Relaxed surfaces of Ba3Ta3O10 (Cmcm)

Miller indices refer to the conventional cell with roughly a = 4.0 Å, b = 29.3 Å, c = 8.1 Å. A slab's termination, or an adsorbate's site, needn't be the most stable one. Unless it was free, the lattice is the bulk crystal's, which may come from another functional.

A (010) slab with BaTa3O10 beyond the crystal's formula (22 Ba, 80 O and 24 Ta atoms), relaxed in r2SCAN:
126
Lattice="8.0251 0 0 0 8.0947 0 0 0 43.6587" pbc="T T F"
Ba 6.019 8.094 7.878
O 4.199 1.842 8.438
O 7.838 1.842 8.438
O 4.199 6.251 8.438
O 7.838 6.251 8.438
Ta 4.014 2.024 10.176
Ta 8.023 2.024 10.176
Ta 4.014 6.068 10.176
Ta 8.023 6.068 10.176
O 2.006 2.019 10.508
O 4.016 4.046 10.501
O 8.022 4.046 10.501
O 2.006 6.074 10.508
O 6.019 1.999 10.611
O 6.019 6.093 10.61
O 4.043 8.094 10.59
O 7.994 8.094 10.59
Ba 2.006 4.046 12.386
Ba 6.019 4.046 12.402
Ba 2.006 8.094 12.394
Ba 6.019 8.094 12.446
O 0.024 2.039 12.702
O 3.989 2.039 12.702
O 0.024 6.054 12.702
O 3.989 6.054 12.702
Ta 4.014 2.025 14.623
Ta 8.024 2.025 14.623
Ta 4.014 6.067 14.623
Ta 8.024 6.067 14.623
O 2.006 2.023 14.704
O 6.019 2.023 14.66
O 4.016 4.046 14.682
O 8.022 4.046 14.682
O 2.006 6.069 14.703
O 6.019 6.069 14.66
O 4.014 8.094 14.67
O 8.024 8.094 14.67
O 4.053 2.021 16.671
O 7.985 2.021 16.671
Ba 2.006 4.046 16.741
O 4.053 6.072 16.671
O 7.985 6.072 16.671
Ba 2.006 8.093 16.74
Ba 6.019 4.046 16.776
Ba 6.019 8.093 16.777
O 2.006 2.022 18.593
O 2.006 6.07 18.594
O 0.021 4.046 18.688
O 3.991 4.046 18.688
O 0.021 8.093 18.69
O 3.991 8.093 18.69
O 6.019 2.023 18.807
O 6.019 6.07 18.806
Ta 0.009 2.022 18.887
Ta 4.004 2.022 18.887
Ta 0.009 6.07 18.887
Ta 4.004 6.07 18.887
O 0.236 2.023 20.714
O 3.777 2.023 20.714
O 0.235 6.07 20.714
O 3.777 6.07 20.714
Ba 2.006 4.046 21.388
Ba 2.006 8.094 21.387
Ba 6.019 2.025 22.27
Ba 6.019 6.072 22.272
O 4.248 0.001 22.945
O 7.79 0.001 22.945
O 4.248 4.048 22.945
O 7.789 4.048 22.945
Ta 4.021 0.001 24.771
Ta 8.016 0.001 24.771
Ta 4.021 4.049 24.772
Ta 8.016 4.049 24.772
O 2.006 0.001 24.852
O 2.006 4.049 24.852
O 4.034 2.025 24.97
O 8.004 2.025 24.97
O 4.034 6.072 24.969
O 8.004 6.072 24.969
O 6.019 0.001 25.065
O 6.019 4.049 25.065
Ba 2.006 2.025 26.883
Ba 6.019 2.025 26.918
Ba 2.006 6.072 26.882
Ba 6.019 6.072 26.919
O 0.04 -0.001 26.988
O 3.972 -0.001 26.988
O 0.041 4.05 26.987
O 3.972 4.05 26.987
Ta 0.001 0.004 29.036
O 2.006 0.002 28.999
Ta 4.012 0.004 29.036
O 6.019 0.002 28.955
O 0.003 2.025 28.976
O 4.009 2.025 28.976
Ta 0.001 4.046 29.036
O 2.006 4.048 28.999
Ta 4.012 4.046 29.036
O 6.019 4.048 28.955
O 0.002 6.072 28.989
O 4.011 6.072 28.989
O 4.036 0.017 30.957
O 8.001 0.017 30.957
O 4.036 4.032 30.957
O 8.001 4.032 30.957
Ba 2.006 6.072 31.212
Ba 2.006 2.025 31.257
Ba 6.019 2.025 31.273
Ba 6.019 6.072 31.265
O 2.006 4.072 33.048
O 2.006 8.072 33.048
O 0.031 6.072 33.068
O 3.982 6.072 33.068
O 0.003 2.025 33.158
O 4.009 2.025 33.158
O 6.019 4.052 33.151
O 6.019 8.092 33.151
Ta 0.002 0.003 33.483
Ta 4.011 0.003 33.483
Ta 0.002 4.047 33.483
Ta 4.011 4.047 33.483
O 0.187 4.229 35.221
O 3.826 4.229 35.221
O 0.187 7.915 35.221
O 3.826 7.915 35.221
Ba 2.006 6.072 35.781

A (010) slab (6 Ba, 20 O and 6 Ta atoms), relaxed in r2SCAN:
32
Lattice="4.0474 0 0 0 8.0251 0 0 0 29.2878" pbc="T T F"
Ba 0 6.019 8.38
O 2.024 4.304 8.574
O 2.024 7.733 8.574
Ta 2.024 0.025 10.378
Ta 2.024 3.988 10.378
O 2.024 2.006 10.58
O 0 4.049 10.563
O 0 7.988 10.563
O 2.024 6.019 10.697
Ba 0 2.006 12.507
Ba 0 6.019 12.546
O 2.024 0.027 12.635
O 2.024 3.986 12.635
O 0 0 14.644
Ta 2.024 0 14.644
O 0 4.013 14.644
Ta 2.024 4.013 14.644
O 2.024 6.019 14.629
O 2.024 2.006 14.659
Ba 0 2.006 16.742
O 2.024 4.04 16.653
O 2.024 7.998 16.653
Ba 0 6.019 16.781
O 2.024 2.006 18.591
O 0 0.037 18.725
O 0 3.976 18.725
O 2.024 6.019 18.708
Ta 2.024 4.037 18.91
Ta 2.024 8 18.91
O 2.024 0.292 20.714
O 2.024 3.721 20.714
Ba 0 2.006 20.908

A (010) slab with Ba3TaO6 beyond the crystal's formula (18 Ba, 56 O and 16 Ta atoms), relaxed in r2SCAN:
90
Lattice="8.0251 0 0 0 8.0947 0 0 0 34.4647" pbc="T T F"
Ba 2.006 0 7.982
Ba 2.006 4.047 8.018
Ba 6.019 4.046 7.996
O 0.14 2.151 8.123
O 3.872 2.151 8.123
O 0.141 5.944 8.123
O 3.871 5.944 8.123
O 0.038 0 10.047
O 3.974 0 10.047
Ta 4.033 2.003 10.013
Ta 8.005 2.003 10.013
O 6.019 2.061 10.033
O 6.019 6.033 10.032
Ta 4.033 6.092 10.013
Ta 8.005 6.092 10.013
O 2.006 2.008 10.132
O 4.031 4.047 10.104
O 8.007 4.047 10.104
O 2.006 6.086 10.133
O 4.064 2.014 12.079
O 7.974 2.014 12.079
Ba 2.006 4.047 12.146
O 4.064 6.081 12.079
O 7.973 6.081 12.079
Ba 2.006 0 12.163
Ba 6.019 0 12.177
Ba 6.019 4.047 12.196
O 2.006 2.024 13.997
O 2.006 6.07 13.997
O 0.018 0 14.097
O 3.995 0 14.097
O 0.022 4.047 14.095
O 3.99 4.047 14.095
O 6.019 2.022 14.219
O 6.019 6.071 14.22
Ta 0.009 2.023 14.291
Ta 4.004 2.023 14.291
Ta 0.009 6.071 14.29
Ta 4.004 6.071 14.29
O 0.239 2.024 16.117
O 3.773 2.024 16.117
O 0.24 6.071 16.117
O 3.773 6.071 16.117
Ba 2.006 0 16.799
Ba 2.006 4.048 16.795
Ba 6.019 2.023 17.669
Ba 6.019 6.071 17.665
O 4.252 0 18.348
O 7.785 0 18.348
O 4.252 4.047 18.347
O 7.786 4.047 18.347
O 2.006 0 20.244
Ta 4.021 0 20.174
Ta 8.016 0 20.174
O 2.006 4.049 20.246
Ta 4.021 4.048 20.174
Ta 8.016 4.048 20.174
O 4.035 2.024 20.37
O 8.003 2.024 20.37
O 4.031 6.071 20.368
O 8.007 6.071 20.368
O 6.019 0.001 20.468
O 6.019 4.047 20.467
Ba 2.006 2.024 22.269
Ba 6.019 2.024 22.319
Ba 2.006 6.071 22.288
Ba 6.019 6.071 22.302
O 0.051 4.057 22.386
O 3.961 4.057 22.386
O 0.052 8.085 22.385
O 3.961 8.085 22.385
O 6.019 4.063 24.333
O 6.019 8.08 24.332
O 2.006 0.038 24.432
O 0.018 2.024 24.361
O 3.994 2.024 24.361
O 2.006 4.01 24.432
O 4.051 6.071 24.418
O 7.987 6.071 24.418
Ta 0.02 4.068 24.452
Ta 3.993 4.068 24.452
Ta 0.02 8.074 24.452
Ta 3.993 8.074 24.452
O 4.154 0.127 26.342
O 7.884 0.127 26.342
O 4.153 3.92 26.342
O 7.885 3.92 26.342
Ba 6.019 2.024 26.447
Ba 2.006 2.025 26.468
Ba 6.019 6.071 26.482

A (010) slab with Ba2Ta2O8 beyond the crystal's formula (8 Ba, 28 O and 8 Ta atoms), relaxed in r2SCAN:
44
Lattice="4.0474 0 0 0 8.0251 0 0 0 34.4647" pbc="T T F"
Ba 0 2.006 7.948
O 2.024 0.305 8.167
O 2.024 3.708 8.167
Ta 2.024 4.045 9.976
Ta 2.024 7.993 9.976
O 0 0.049 10.118
O 0 3.964 10.118
O 2.024 6.019 10.083
O 2.024 2.006 10.255
Ba 0 2.006 12.141
O 2.024 4.086 12.14
O 2.024 7.951 12.14
Ba 0 6.019 12.158
O 2.024 2.006 14.017
O 0 0.021 14.127
O 0 3.992 14.127
Ta 2.024 0.007 14.285
Ta 2.024 4.005 14.285
O 2.024 6.019 14.283
O 2.024 0.255 16.117
O 2.024 3.758 16.117
Ba 0 2.006 16.823
Ba 2.024 6.019 17.642
O 0 4.268 18.348
O 0 7.77 18.348
O 0 2.006 20.181
Ta 0 4.02 20.179
Ta 0 8.018 20.179
O 2.024 4.034 20.338
O 2.024 8.004 20.338
O 0 6.019 20.448
O 0 0.074 22.325
Ba 2.024 2.006 22.306
O 0 3.939 22.325
Ba 2.024 6.019 22.324
O 0 6.019 24.21
O 2.024 4.061 24.347
O 2.024 7.976 24.347
O 0 2.006 24.381
Ta 0 0.032 24.489
Ta 0 3.98 24.489
O 0 4.317 26.297
O 0 7.72 26.297
Ba 2.024 6.019 26.517
